Relaxed point defects in Nb4MoO13 (P1)

Each is one defect in a periodic cell, named by the atoms that it adds and removes. Nearby atoms may have rearranged, and its site needn't be the most stable one. Unless it was free, the lattice is the bulk crystal's, which may come from another functional.

One interstitial He atom (HeMo4Nb16O52), relaxed in r2SCAN with the lattice free:
73
Lattice="-6.2422 0.0223 7.9122 6.2269 0.0188 7.9114 -3.0699 8.7876 -27.6982" pbc="T T T"
Nb -2.974 8.785 -27.536
O -5.529 8.723 -23.683
Nb -3 8.792 -23.569
O -5.579 8.721 -19.9
O 0.692 8.728 -19.867
O -3.908 7.127 -19.773
O -1.579 7.362 -19.818
O 0.294 6.771 -17.804
Nb -2.702 5.468 -16.039
O -3.905 7.117 -15.871
O 2.325 7.114 -15.89
O -7.824 7.359 -15.818
O -1.582 7.359 -15.816
O -5.549 8.731 -15.737
Nb -2.995 8.815 -15.66
Nb -5.924 6.652 -15.621
Nb 0.313 6.655 -15.623
O -2.773 5.462 -13.867
O -5.893 6.67 -13.843
O 0.352 6.675 -13.846
Nb -2.717 5.476 -12.085
O -3.911 7.128 -11.887
O -1.596 7.372 -11.909
O -0.834 4.866 -11.843
O -4.74 5.08 -11.848
O 1.499 5.089 -11.833
Nb -5.928 6.679 -11.666
Nb 0.3 6.682 -11.664
O -2.711 5.454 -9.908
O 3.53 5.462 -9.91
O 0.282 6.808 -9.889
O -4.75 5.089 -8.055
O 1.485 5.089 -8.065
Nb -2.713 5.489 -8.128
O -7.068 4.869 -7.861
O -0.833 4.871 -7.869
O -3.254 3.406 -7.836
Nb 0.798 3.315 -7.748
O 0.801 3.276 -5.968
He -1.539 3.533 -5.966
O -2.805 5.546 -5.95
Nb -2.73 5.515 -4.168
O -0.839 1.971 -4.046
O -3.269 3.409 -4.031
O 2.977 3.413 -3.995
O -0.849 4.893 -3.935
Nb -5.458 3.326 -3.787
Nb 0.771 3.316 -3.786
O -2.68 1.787 -2.074
O -5.534 3.231 -2.01
O 0.695 3.235 -2.011
Mo -2.663 1.687 -0.374
O 1.585 1.41 -0.065
O -0.83 1.992 -0.021
O -3.251 3.435 0.039
Nb 0.779 3.339 0.175
O -0.038 0.134 1.94
O 3.464 1.538 1.892
O -2.722 1.639 1.885
O 0.719 3.301 1.956
Mo 3.532 1.647 3.59
Mo -2.683 1.676 3.588
O -4.649 1.406 3.93
O 1.575 1.4 3.938
O -0.84 1.998 3.886
O -2.687 1.815 5.844
O -0.077 0.142 5.906
Mo -2.683 1.698 7.543
O 1.593 1.427 7.847
O -0.84 2.002 7.91
Nb 0.107 0.023 8.08
O -0.035 0.155 9.859
O -0.078 0.173 13.813
